Relaxed structures from a DFT study of an adlayer of atomic I on Si-terminated IrSi(011) (axes b < a < c)

They can include metastable forms and reference structures, such as a clean host or a free molecule. Learned potentials proposed many of the starting structures, and made any amorphous part.

A slab (I6Ir48Si48), relaxed in rev-vdW-DF2 with the first 48 atoms held:
102
Lattice="13.176 0 0 -5.5698 11.9409 0 0 0 22.5" pbc="T T F"
Si 6.923 2.416 6
Si -0.296 2.818 6
Si 2.237 5.401 6
Si 8.194 5.803 6
Si -2.449 8.386 6
Si 3.507 8.788 6
Si 6.04 11.371 6
Si -1.179 11.774 6
Ir 0.398 0.6 6.788
Ir 4.62 2.107 6.788
Ir 8.888 3.585 6.788
Ir -0.066 5.092 6.788
Ir 4.201 6.571 6.788
Ir 8.423 8.078 6.788
Ir -0.485 9.556 6.788
Ir 3.737 11.063 6.788
Ir 6.696 0.194 7.05
Ir 10.963 1.672 7.05
Ir 2.009 3.179 7.05
Ir 6.277 4.657 7.05
Ir -2.677 6.164 7.05
Ir 1.59 7.643 7.05
Ir 5.812 9.15 7.05
Ir -3.096 10.628 7.05
Si 2.703 0.961 7.837
Si 8.66 1.364 7.837
Si 11.193 3.947 7.837
Si 3.973 4.349 7.837
Si 6.506 6.932 7.837
Si -0.713 7.334 7.837
Si 1.82 9.917 7.837
Si 7.777 10.319 7.837
Si 12.434 0.724 8.916
Si 5.215 1.126 8.916
Si 7.747 3.709 8.916
Si 0.528 4.111 8.916
Si 3.061 6.694 8.916
Si 9.018 7.096 8.916
Si -1.625 9.68 8.916
Si 4.331 10.082 8.916
Ir 10.131 0.415 9.704
Ir 1.222 1.894 9.704
Ir 5.444 3.401 9.704
Ir 9.712 4.879 9.704
Ir 0.758 6.386 9.704
Ir 5.025 7.864 9.704
Ir -3.929 9.371 9.704
Ir 0.339 10.849 9.704
Ir 3.319 0.001 9.9
Ir -1.368 2.989 9.902
Ir 2.843 4.487 9.916
Ir 7.117 5.983 9.908
Ir 2.432 8.96 9.913
Ir 7.534 1.507 9.967
Ir -1.838 7.488 9.959
Ir 6.649 10.461 9.972
Si 9.544 2.64 10.732
Si 4.83 5.625 10.734
Si 0.163 8.617 10.737
Si -4.52 11.605 10.733
Si 3.531 2.263 10.788
Si -1.16 5.261 10.757
Si 7.355 8.232 10.812
Si 2.672 11.213 10.81
Si 8.608 5.162 11.837
Si 3.931 8.134 11.842
Si -0.743 11.12 11.838
Si 0.141 2.179 11.885
Si 6.097 2.54 11.887
Si 1.46 5.48 11.873
Si -3.267 8.544 11.897
Si 5.231 11.503 11.895
Ir 6.318 4.848 12.548
Ir 6.873 0.33 12.603
Ir 11.015 1.867 12.564
Ir 2.194 3.286 12.591
Ir -2.548 6.325 12.602
Ir 1.639 7.819 12.568
Ir 5.968 9.289 12.61
Ir -3.035 10.856 12.567
Ir 8.382 2.885 12.735
Ir -0.505 4.356 12.831
Ir 3.707 5.864 12.773
Ir -0.978 8.867 12.771
Ir 7.506 11.841 12.751
Ir 4.226 1.367 12.923
Ir 7.999 7.364 12.967
Ir 3.327 10.331 12.96
Si 1.861 1.085 13.428
Si 10.351 4.017 13.412
Si -0.22 6.629 13.425
Si 5.675 7.002 13.434
Si 0.998 9.992 13.429
Si 9.153 0.724 13.64
Si 4.42 3.688 13.636
Si 8.266 9.69 13.635
I 5.636 0.247 15.116
I 9.435 6.233 15.135
I 4.749 9.223 15.13
I 9.432 1.054 16.116
I 4.583 4 16.119
I -4.565 10.027 16.105

A slab (I8Ir48Si48), relaxed in rev-vdW-DF2 with the first 48 atoms held:
104
Lattice="13.176 0 0 -5.5698 11.9409 0 0 0 22.5" pbc="T T F"
Si 6.923 2.416 6
Si -0.296 2.818 6
Si 2.237 5.401 6
Si 8.194 5.803 6
Si -2.449 8.386 6
Si 3.507 8.788 6
Si 6.04 11.371 6
Si -1.179 11.774 6
Ir 0.398 0.6 6.788
Ir 4.62 2.107 6.788
Ir 8.888 3.585 6.788
Ir -0.066 5.092 6.788
Ir 4.201 6.571 6.788
Ir 8.423 8.078 6.788
Ir -0.485 9.556 6.788
Ir 3.737 11.063 6.788
Ir 6.696 0.194 7.05
Ir 10.963 1.672 7.05
Ir 2.009 3.179 7.05
Ir 6.277 4.657 7.05
Ir -2.677 6.164 7.05
Ir 1.59 7.643 7.05
Ir 5.812 9.15 7.05
Ir -3.096 10.628 7.05
Si 2.703 0.961 7.837
Si 8.66 1.364 7.837
Si 11.193 3.947 7.837
Si 3.973 4.349 7.837
Si 6.506 6.932 7.837
Si -0.713 7.334 7.837
Si 1.82 9.917 7.837
Si 7.777 10.319 7.837
Si 12.434 0.724 8.916
Si 5.215 1.126 8.916
Si 7.747 3.709 8.916
Si 0.528 4.111 8.916
Si 3.061 6.694 8.916
Si 9.018 7.096 8.916
Si -1.625 9.68 8.916
Si 4.331 10.082 8.916
Ir 10.131 0.415 9.704
Ir 1.222 1.894 9.704
Ir 5.444 3.401 9.704
Ir 9.712 4.879 9.704
Ir 0.758 6.386 9.704
Ir 5.025 7.864 9.704
Ir -3.929 9.371 9.704
Ir 0.339 10.849 9.704
Ir 3.321 0.016 9.907
Ir -1.366 3.001 9.906
Ir 7.124 5.986 9.906
Ir 2.438 8.972 9.906
Ir 7.537 1.51 9.972
Ir 2.851 4.496 9.971
Ir -1.836 7.481 9.971
Ir 6.654 10.466 9.972
Si 9.547 2.64 10.738
Si 4.861 5.626 10.738
Si 0.174 8.611 10.738
Si -4.512 11.596 10.739
Si 3.553 2.267 10.815
Si -1.134 5.252 10.815
Si 7.356 8.237 10.815
Si 2.67 11.222 10.815
Si 0.15 2.195 11.839
Si 8.64 5.18 11.839
Si 3.954 8.166 11.839
Si -0.733 11.152 11.84
Si 6.118 2.567 11.892
Si 1.431 5.553 11.892
Si -3.255 8.539 11.892
Si 5.235 11.524 11.892
Ir 6.865 0.363 12.622
Ir 11.039 1.89 12.563
Ir 2.179 3.349 12.62
Ir 6.353 4.875 12.562
Ir -2.507 6.334 12.62
Ir 1.666 7.861 12.562
Ir 5.982 9.319 12.622
Ir -3.02 10.846 12.563
Ir 8.404 2.904 12.752
Ir 3.718 5.889 12.752
Ir -0.968 8.874 12.752
Ir 7.521 11.859 12.752
Ir 4.212 1.402 12.964
Ir -0.475 4.387 12.963
Ir 8.015 7.372 12.964
Ir 3.329 10.358 12.964
Si 1.879 1.058 13.425
Si 10.368 4.044 13.425
Si 5.682 7.027 13.423
Si 0.996 10.012 13.423
Si 9.166 0.742 13.639
Si 4.479 3.727 13.638
Si -0.208 6.712 13.637
Si 8.283 9.697 13.638
I 5.634 0.274 15.13
I 0.949 3.256 15.131
I 9.44 6.24 15.131
I 4.752 9.23 15.131
I 9.493 1.088 16.109
I 4.805 4.074 16.108
I 0.12 7.056 16.109
I -4.566 10.04 16.11

A slab (I8Ir48Si48), relaxed in rev-vdW-DF2 with the first 48 atoms held:
104
Lattice="13.176 0 0 -5.5698 11.9409 0 0 0 22.5" pbc="T T F"
Si 6.923 2.416 6
Si -0.296 2.818 6
Si 2.237 5.401 6
Si 8.194 5.803 6
Si -2.449 8.386 6
Si 3.507 8.788 6
Si 6.04 11.371 6
Si -1.179 11.774 6
Ir 0.398 0.6 6.788
Ir 4.62 2.107 6.788
Ir 8.888 3.585 6.788
Ir -0.066 5.092 6.788
Ir 4.201 6.571 6.788
Ir 8.423 8.078 6.788
Ir -0.485 9.556 6.788
Ir 3.737 11.063 6.788
Ir 6.696 0.194 7.05
Ir 10.963 1.672 7.05
Ir 2.009 3.179 7.05
Ir 6.277 4.657 7.05
Ir -2.677 6.164 7.05
Ir 1.59 7.643 7.05
Ir 5.812 9.15 7.05
Ir -3.096 10.628 7.05
Si 2.703 0.961 7.837
Si 8.66 1.364 7.837
Si 11.193 3.947 7.837
Si 3.973 4.349 7.837
Si 6.506 6.932 7.837
Si -0.713 7.334 7.837
Si 1.82 9.917 7.837
Si 7.777 10.319 7.837
Si 12.434 0.724 8.916
Si 5.215 1.126 8.916
Si 7.747 3.709 8.916
Si 0.528 4.111 8.916
Si 3.061 6.694 8.916
Si 9.018 7.096 8.916
Si -1.625 9.68 8.916
Si 4.331 10.082 8.916
Ir 10.131 0.415 9.704
Ir 1.222 1.894 9.704
Ir 5.444 3.401 9.704
Ir 9.712 4.879 9.704
Ir 0.758 6.386 9.704
Ir 5.025 7.864 9.704
Ir -3.929 9.371 9.704
Ir 0.339 10.849 9.704
Ir 3.321 0.016 9.907
Ir -1.365 3.002 9.906
Ir 7.124 5.987 9.906
Ir 2.438 8.972 9.907
Ir 7.537 1.511 9.972
Ir 2.85 4.496 9.972
Ir -1.836 7.481 9.972
Ir 6.654 10.466 9.972
Si 9.548 2.64 10.738
Si 4.861 5.626 10.738
Si 0.175 8.611 10.738
Si -4.512 11.596 10.738
Si 3.553 2.267 10.816
Si -1.134 5.253 10.816
Si 7.356 8.238 10.816
Si 2.669 11.223 10.816
Si 0.152 2.197 11.84
Si 8.642 5.182 11.84
Si 3.955 8.167 11.84
Si -0.731 11.153 11.84
Si 6.119 2.569 11.893
Si 1.432 5.554 11.893
Si -3.254 8.539 11.893
Si 5.235 11.525 11.893
Ir 6.867 0.365 12.623
Ir 11.04 1.892 12.564
Ir 2.18 3.35 12.623
Ir 6.353 4.877 12.563
Ir -2.506 6.336 12.623
Ir 1.667 7.863 12.563
Ir 5.984 9.321 12.623
Ir -3.02 10.848 12.563
Ir 8.405 2.906 12.752
Ir 3.719 5.891 12.752
Ir -0.968 8.876 12.752
Ir 7.522 11.861 12.753
Ir 4.213 1.403 12.966
Ir -0.473 4.388 12.965
Ir 8.016 7.373 12.964
Ir 3.33 10.358 12.965
Si 1.879 1.06 13.425
Si 10.369 4.045 13.425
Si 5.682 7.03 13.425
Si 0.996 10.016 13.424
Si 9.166 0.743 13.639
Si 4.479 3.729 13.638
Si -0.207 6.713 13.639
Si 8.283 9.699 13.638
I 5.635 0.271 15.133
I 0.95 3.256 15.133
I 9.439 6.239 15.133
I 4.754 9.227 15.134
I 9.502 1.089 16.109
I 4.816 4.074 16.108
I 0.129 7.059 16.109
I -4.557 10.043 16.109

A slab (I8Ir48Si48), relaxed in rev-vdW-DF2 with the first 48 atoms held:
104
Lattice="13.176 0 0 -5.5698 11.9409 0 0 0 22.5" pbc="T T F"
Si 6.923 2.416 6
Si -0.296 2.818 6
Si 2.237 5.401 6
Si 8.194 5.803 6
Si -2.449 8.386 6
Si 3.507 8.788 6
Si 6.04 11.371 6
Si -1.179 11.774 6
Ir 0.398 0.6 6.788
Ir 4.62 2.107 6.788
Ir 8.888 3.585 6.788
Ir -0.066 5.092 6.788
Ir 4.201 6.571 6.788
Ir 8.423 8.078 6.788
Ir -0.485 9.556 6.788
Ir 3.737 11.063 6.788
Ir 6.696 0.194 7.05
Ir 10.963 1.672 7.05
Ir 2.009 3.179 7.05
Ir 6.277 4.657 7.05
Ir -2.677 6.164 7.05
Ir 1.59 7.643 7.05
Ir 5.812 9.15 7.05
Ir -3.096 10.628 7.05
Si 2.703 0.961 7.837
Si 8.66 1.364 7.837
Si 11.193 3.947 7.837
Si 3.973 4.349 7.837
Si 6.506 6.932 7.837
Si -0.713 7.334 7.837
Si 1.82 9.917 7.837
Si 7.777 10.319 7.837
Si 12.434 0.724 8.916
Si 5.215 1.126 8.916
Si 7.747 3.709 8.916
Si 0.528 4.111 8.916
Si 3.061 6.694 8.916
Si 9.018 7.096 8.916
Si -1.625 9.68 8.916
Si 4.331 10.082 8.916
Ir 10.131 0.415 9.704
Ir 1.222 1.894 9.704
Ir 5.444 3.401 9.704
Ir 9.712 4.879 9.704
Ir 0.758 6.386 9.704
Ir 5.025 7.864 9.704
Ir -3.929 9.371 9.704
Ir 0.339 10.849 9.704
Ir 3.321 0.017 9.907
Ir -1.365 3.001 9.906
Ir 7.124 5.987 9.907
Ir 2.438 8.972 9.906
Ir 7.537 1.511 9.972
Ir 2.851 4.496 9.973
Ir -1.835 7.481 9.973
Ir 6.654 10.466 9.971
Si 9.548 2.642 10.737
Si 4.862 5.626 10.741
Si 0.175 8.611 10.74
Si -4.512 11.597 10.738
Si 3.551 2.269 10.818
Si -1.134 5.253 10.818
Si 7.356 8.238 10.818
Si 2.669 11.223 10.816
Si 0.155 2.202 11.84
Si 8.644 5.188 11.84
Si 3.956 8.171 11.84
Si -0.73 11.156 11.84
Si 6.119 2.573 11.893
Si 1.434 5.558 11.893
Si -3.253 8.542 11.893
Si 5.236 11.527 11.893
Ir 6.868 0.37 12.623
Ir 11.042 1.896 12.563
Ir 2.182 3.357 12.629
Ir 6.356 4.88 12.569
Ir -2.505 6.341 12.629
Ir 1.668 7.867 12.568
Ir 5.984 9.325 12.622
Ir -3.019 10.85 12.564
Ir 8.406 2.909 12.751
Ir 3.722 5.896 12.755
Ir -0.966 8.88 12.755
Ir 7.523 11.864 12.752
Ir 4.214 1.404 12.964
Ir -0.472 4.39 12.966
Ir 8.016 7.378 12.969
Ir 3.33 10.362 12.965
Si 1.879 1.064 13.424
Si 10.37 4.048 13.421
Si 5.684 7.036 13.426
Si 0.997 10.021 13.425
Si 9.166 0.747 13.636
Si 4.481 3.731 13.638
Si -0.207 6.717 13.639
Si 8.283 9.703 13.639
I 5.638 0.268 15.133
I 0.951 3.248 15.137
I 9.435 6.247 15.136
I 4.754 9.227 15.132
I 9.509 1.09 16.106
I 4.83 4.069 16.108
I 0.141 7.052 16.109
I -4.558 10.057 16.108

A slab (I10Ir48Si48), relaxed in rev-vdW-DF2 with the first 48 atoms held:
106
Lattice="13.176 0 0 -5.5698 11.9409 0 0 0 22.5" pbc="T T F"
Si 6.923 2.416 6
Si -0.296 2.818 6
Si 2.237 5.401 6
Si 8.194 5.803 6
Si -2.449 8.386 6
Si 3.507 8.788 6
Si 6.04 11.371 6
Si -1.179 11.774 6
Ir 0.398 0.6 6.788
Ir 4.62 2.107 6.788
Ir 8.888 3.585 6.788
Ir -0.066 5.092 6.788
Ir 4.201 6.571 6.788
Ir 8.423 8.078 6.788
Ir -0.485 9.556 6.788
Ir 3.737 11.063 6.788
Ir 6.696 0.194 7.05
Ir 10.963 1.672 7.05
Ir 2.009 3.179 7.05
Ir 6.277 4.657 7.05
Ir -2.677 6.164 7.05
Ir 1.59 7.643 7.05
Ir 5.812 9.15 7.05
Ir -3.096 10.628 7.05
Si 2.703 0.961 7.837
Si 8.66 1.364 7.837
Si 11.193 3.947 7.837
Si 3.973 4.349 7.837
Si 6.506 6.932 7.837
Si -0.713 7.334 7.837
Si 1.82 9.917 7.837
Si 7.777 10.319 7.837
Si 12.434 0.724 8.916
Si 5.215 1.126 8.916
Si 7.747 3.709 8.916
Si 0.528 4.111 8.916
Si 3.061 6.694 8.916
Si 9.018 7.096 8.916
Si -1.625 9.68 8.916
Si 4.331 10.082 8.916
Ir 10.131 0.415 9.704
Ir 1.222 1.894 9.704
Ir 5.444 3.401 9.704
Ir 9.712 4.879 9.704
Ir 0.758 6.386 9.704
Ir 5.025 7.864 9.704
Ir -3.929 9.371 9.704
Ir 0.339 10.849 9.704
Ir -1.374 2.98 9.921
Ir 2.836 4.48 9.93
Ir 2.431 8.947 9.886
Ir 6.64 10.467 9.887
Ir 3.316 0.022 9.959
Ir 7.547 1.519 9.959
Ir 7.114 5.978 9.974
Ir -1.825 7.494 9.999
Si 2.663 11.227 10.745
Si -4.576 11.647 10.75
Si 3.474 2.304 10.837
Si 9.545 2.631 10.826
Si -1.13 5.249 10.806
Si 4.803 5.664 10.793
Si 7.3 8.259 10.762
Si 0.177 8.618 10.762
Si 6.164 2.562 11.817
Si 8.65 5.153 11.824
Si -3.259 8.506 11.823
Si -0.726 11.123 11.816
Si 0.224 2.216 11.9
Si 1.447 5.53 11.895
Si 3.949 8.102 11.913
Si 5.249 11.553 11.9
Ir 5.96 9.304 12.528
Ir -3.028 10.845 12.54
Ir 6.86 0.361 12.564
Ir 6.374 4.868 12.639
Ir -2.532 6.32 12.634
Ir 1.637 7.849 12.577
Ir 11.082 1.904 12.672
Ir 2.182 3.362 12.76
Ir -0.993 8.864 12.838
Ir 3.321 10.338 12.784
Ir 7.533 11.891 12.808
Ir 4.219 1.381 12.895
Ir 8.44 2.902 12.934
Ir -0.46 4.418 12.895
Ir 3.748 5.896 12.867
Ir 7.985 7.37 12.895
Si 8.166 9.676 13.432
Si 1.033 10.005 13.44
Si 4.5 3.635 13.541
Si 10.37 4.098 13.547
Si 9.188 0.659 13.62
Si 1.876 1.115 13.656
Si -0.192 6.685 13.677
Si 5.652 7.146 13.661
I -2.567 9.741 15.018
I 5.751 0.195 15.099
I 9.379 6.366 15.104
I 6.87 3.723 15.151
I 2.866 4.577 15.376
I -1.324 3.171 15.46
I 9.523 0.037 16.035
I 5.464 7.625 16.12
I 1.581 0.989 16.181
I 0.052 6.921 16.196

A slab (I10Ir48Si48), relaxed in rev-vdW-DF2 with the first 48 atoms held:
106
Lattice="13.176 0 0 -5.5698 11.9409 0 0 0 22.5" pbc="T T F"
Si 6.923 2.416 6
Si -0.296 2.818 6
Si 2.237 5.401 6
Si 8.194 5.803 6
Si -2.449 8.386 6
Si 3.507 8.788 6
Si 6.04 11.371 6
Si -1.179 11.774 6
Ir 0.398 0.6 6.788
Ir 4.62 2.107 6.788
Ir 8.888 3.585 6.788
Ir -0.066 5.092 6.788
Ir 4.201 6.571 6.788
Ir 8.423 8.078 6.788
Ir -0.485 9.556 6.788
Ir 3.737 11.063 6.788
Ir 6.696 0.194 7.05
Ir 10.963 1.672 7.05
Ir 2.009 3.179 7.05
Ir 6.277 4.657 7.05
Ir -2.677 6.164 7.05
Ir 1.59 7.643 7.05
Ir 5.812 9.15 7.05
Ir -3.096 10.628 7.05
Si 2.703 0.961 7.837
Si 8.66 1.364 7.837
Si 11.193 3.947 7.837
Si 3.973 4.349 7.837
Si 6.506 6.932 7.837
Si -0.713 7.334 7.837
Si 1.82 9.917 7.837
Si 7.777 10.319 7.837
Si 12.434 0.724 8.916
Si 5.215 1.126 8.916
Si 7.747 3.709 8.916
Si 0.528 4.111 8.916
Si 3.061 6.694 8.916
Si 9.018 7.096 8.916
Si -1.625 9.68 8.916
Si 4.331 10.082 8.916
Ir 10.131 0.415 9.704
Ir 1.222 1.894 9.704
Ir 5.444 3.401 9.704
Ir 9.712 4.879 9.704
Ir 0.758 6.386 9.704
Ir 5.025 7.864 9.704
Ir -3.929 9.371 9.704
Ir 0.339 10.849 9.704
Ir 7.526 1.507 9.923
Ir 2.865 4.512 9.935
Ir 7.109 5.964 9.941
Ir -1.849 7.494 9.882
Ir -2.25 11.928 9.924
Ir -1.385 2.986 9.983
Ir 2.43 8.975 9.962
Ir 6.659 10.479 9.989
Si -1.216 5.3 10.722
Si 3.532 2.282 10.774
Si 9.477 2.683 10.81
Si 4.843 5.626 10.812
Si 7.343 8.26 10.785
Si 0.117 8.653 10.761
Si 2.591 11.263 10.832
Si -4.503 11.597 10.801
Si 0.15 2.165 11.84
Si 1.45 5.505 11.82
Si 3.947 8.161 11.814
Si 5.267 11.524 11.841
Si 6.123 2.587 11.901
Si 8.619 5.145 11.881
Si -3.269 8.567 11.918
Si -0.674 11.138 11.888
Ir -2.541 6.329 12.534
Ir 2.171 3.312 12.577
Ir 1.658 7.845 12.565
Ir 5.949 9.324 12.639
Ir 6.862 0.38 12.702
Ir 11.048 1.882 12.694
Ir -0.503 4.363 12.726
Ir 6.327 4.861 12.723
Ir -2.988 10.847 12.69
Ir 4.243 1.418 12.83
Ir 7.992 7.388 12.84
Ir -0.958 8.885 12.811
Ir 8.428 2.959 12.888
Ir 3.692 5.886 12.884
Ir 3.315 10.367 12.934
Ir 7.553 11.844 12.881
Si -0.321 6.634 13.402
Si 9.127 0.7 13.522
Si 1.861 1.177 13.506
Si 5.628 7.097 13.51
Si 10.385 4.158 13.624
Si 4.379 3.667 13.7
Si 8.278 9.633 13.696
Si 0.983 10.067 13.651
I 2.02 6.597 15.051
I 4.693 9.355 15.137
I 11.902 0.965 15.152
I 3.36 0.056 15.287
I 7.167 5.889 15.286
I 7.722 1.653 15.501
I 10.643 4.559 16.105
I 4.283 3.609 16.247
I 8.469 9.402 16.218
I 0.662 9.957 16.174

A slab (I10Ir48Si48), relaxed in rev-vdW-DF2 with the first 48 atoms held:
106
Lattice="13.176 0 0 -5.5698 11.9409 0 0 0 22.5" pbc="T T F"
Si 6.923 2.416 6
Si -0.296 2.818 6
Si 2.237 5.401 6
Si 8.194 5.803 6
Si -2.449 8.386 6
Si 3.507 8.788 6
Si 6.04 11.371 6
Si -1.179 11.774 6
Ir 0.398 0.6 6.788
Ir 4.62 2.107 6.788
Ir 8.888 3.585 6.788
Ir -0.066 5.092 6.788
Ir 4.201 6.571 6.788
Ir 8.423 8.078 6.788
Ir -0.485 9.556 6.788
Ir 3.737 11.063 6.788
Ir 6.696 0.194 7.05
Ir 10.963 1.672 7.05
Ir 2.009 3.179 7.05
Ir 6.277 4.657 7.05
Ir -2.677 6.164 7.05
Ir 1.59 7.643 7.05
Ir 5.812 9.15 7.05
Ir -3.096 10.628 7.05
Si 2.703 0.961 7.837
Si 8.66 1.364 7.837
Si 11.193 3.947 7.837
Si 3.973 4.349 7.837
Si 6.506 6.932 7.837
Si -0.713 7.334 7.837
Si 1.82 9.917 7.837
Si 7.777 10.319 7.837
Si 12.434 0.724 8.916
Si 5.215 1.126 8.916
Si 7.747 3.709 8.916
Si 0.528 4.111 8.916
Si 3.061 6.694 8.916
Si 9.018 7.096 8.916
Si -1.625 9.68 8.916
Si 4.331 10.082 8.916
Ir 10.131 0.415 9.704
Ir 1.222 1.894 9.704
Ir 5.444 3.401 9.704
Ir 9.712 4.879 9.704
Ir 0.758 6.386 9.704
Ir 5.025 7.864 9.704
Ir -3.929 9.371 9.704
Ir 0.339 10.849 9.704
Ir 7.524 1.508 9.916
Ir 2.863 4.512 9.931
Ir 7.113 5.965 9.936
Ir -1.851 7.478 9.927
Ir -2.234 11.934 9.881
Ir -1.386 2.991 9.974
Ir 2.431 8.967 9.968
Ir 6.669 10.496 10.058
Si 3.532 2.284 10.734
Si -4.466 11.611 10.718
Si 9.478 2.691 10.803
Si -1.223 5.293 10.785
Si 4.857 5.614 10.825
Si 7.339 8.242 10.81
Si 0.126 8.656 10.783
Si 2.589 11.251 10.818
Si 0.135 2.162 11.839
Si 1.469 5.503 11.82
Si 3.949 8.146 11.826
Si 5.201 11.501 11.846
Si 6.143 2.611 11.892
Si 8.665 5.168 11.893
Si -3.26 8.517 11.884
Si -0.697 11.085 11.909
Ir 2.164 3.279 12.546
Ir 1.674 7.849 12.622
Ir -3.041 10.848 12.556
Ir 6.845 0.371 12.651
Ir 11.039 1.887 12.697
Ir 6.355 4.876 12.74
Ir -2.535 6.334 12.7
Ir 5.915 9.29 12.691
Ir 7.452 11.78 12.726
Ir 4.241 1.385 12.753
Ir -0.481 4.368 12.784
Ir -0.95 8.88 12.841
Ir 8.43 2.974 12.875
Ir 3.7 5.861 12.905
Ir 8.009 7.396 12.879
Ir 3.294 10.378 12.943
Si 1.921 1.062 13.365
Si 9.105 0.713 13.505
Si -0.199 6.588 13.499
Si 5.641 7.072 13.514
Si 4.406 3.629 13.64
Si 8.283 9.661 13.648
Si 10.398 4.108 13.685
Si 0.968 10.076 13.696
I 12.112 0.982 15.048
I 2.136 6.577 15.111
I -1.917 7.565 15.242
I 4.688 9.442 15.165
I 7.664 1.662 15.425
I 7.139 6.002 15.406
I 4.282 3.242 16.137
I 10.533 4.106 16.239
I 8.544 9.84 16.175
I 0.697 10.18 16.215

A slab (I12Ir48Si48), relaxed in rev-vdW-DF2 with the first 48 atoms held:
108
Lattice="13.176 0 0 -5.5698 11.9409 0 0 0 22.5" pbc="T T F"
Si 6.923 2.416 6
Si -0.296 2.818 6
Si 2.237 5.401 6
Si 8.194 5.803 6
Si -2.449 8.386 6
Si 3.507 8.788 6
Si 6.04 11.371 6
Si -1.179 11.774 6
Ir 0.398 0.6 6.788
Ir 4.62 2.107 6.788
Ir 8.888 3.585 6.788
Ir -0.066 5.092 6.788
Ir 4.201 6.571 6.788
Ir 8.423 8.078 6.788
Ir -0.485 9.556 6.788
Ir 3.737 11.063 6.788
Ir 6.696 0.194 7.05
Ir 10.963 1.672 7.05
Ir 2.009 3.179 7.05
Ir 6.277 4.657 7.05
Ir -2.677 6.164 7.05
Ir 1.59 7.643 7.05
Ir 5.812 9.15 7.05
Ir -3.096 10.628 7.05
Si 2.703 0.961 7.837
Si 8.66 1.364 7.837
Si 11.193 3.947 7.837
Si 3.973 4.349 7.837
Si 6.506 6.932 7.837
Si -0.713 7.334 7.837
Si 1.82 9.917 7.837
Si 7.777 10.319 7.837
Si 12.434 0.724 8.916
Si 5.215 1.126 8.916
Si 7.747 3.709 8.916
Si 0.528 4.111 8.916
Si 3.061 6.694 8.916
Si 9.018 7.096 8.916
Si -1.625 9.68 8.916
Si 4.331 10.082 8.916
Ir 10.131 0.415 9.704
Ir 1.222 1.894 9.704
Ir 5.444 3.401 9.704
Ir 9.712 4.879 9.704
Ir 0.758 6.386 9.704
Ir 5.025 7.864 9.704
Ir -3.929 9.371 9.704
Ir 0.339 10.849 9.704
Ir 7.525 1.511 9.93
Ir 7.119 5.966 9.93
Ir -1.848 7.481 9.93
Ir -2.254 11.936 9.93
Ir -1.37 3.013 9.986
Ir 2.868 4.51 9.986
Ir 2.433 8.983 9.986
Ir 6.671 10.48 9.986
Si 3.566 2.275 10.796
Si 9.486 2.701 10.796
Si -1.22 5.304 10.822
Si 4.88 5.615 10.821
Si 7.369 8.245 10.795
Si 0.113 8.671 10.796
Si 2.584 11.274 10.822
Si -4.492 11.585 10.822
Si 0.165 2.18 11.809
Si 1.464 5.55 11.809
Si 3.968 8.152 11.809
Si 5.269 11.52 11.809
Si 6.136 2.61 11.894
Si 8.702 5.172 11.894
Si -3.237 8.58 11.894
Si -0.67 11.142 11.895
Ir 11.062 1.891 12.612
Ir 2.166 3.361 12.611
Ir 1.689 7.862 12.612
Ir 5.969 9.332 12.612
Ir 6.852 0.396 12.725
Ir 6.393 4.884 12.725
Ir -2.521 6.366 12.724
Ir -2.98 10.854 12.725
Ir 4.232 1.452 12.879
Ir 8.459 2.956 12.879
Ir -0.482 4.39 12.895
Ir 3.741 5.897 12.895
Ir 8.035 7.423 12.878
Ir -0.915 8.927 12.879
Ir 3.321 10.361 12.895
Ir 7.544 11.867 12.896
Si 9.171 0.684 13.507
Si 1.872 1.137 13.508
Si -0.203 6.655 13.508
Si 5.674 7.108 13.507
Si 4.481 3.694 13.708
Si 10.384 4.13 13.708
Si 8.285 9.664 13.708
Si 1.012 10.101 13.708
I 11.567 0.739 15.09
I 0.909 3.333 15.09
I 2.195 6.71 15.09
I 4.712 9.303 15.09
I 3.442 0.028 15.319
I 7.5 1.637 15.317
I 7.244 5.996 15.316
I -1.871 7.608 15.319
I 4.478 3.658 16.281
I 10.353 4.112 16.282
I 8.282 9.627 16.282
I 0.981 10.083 16.282
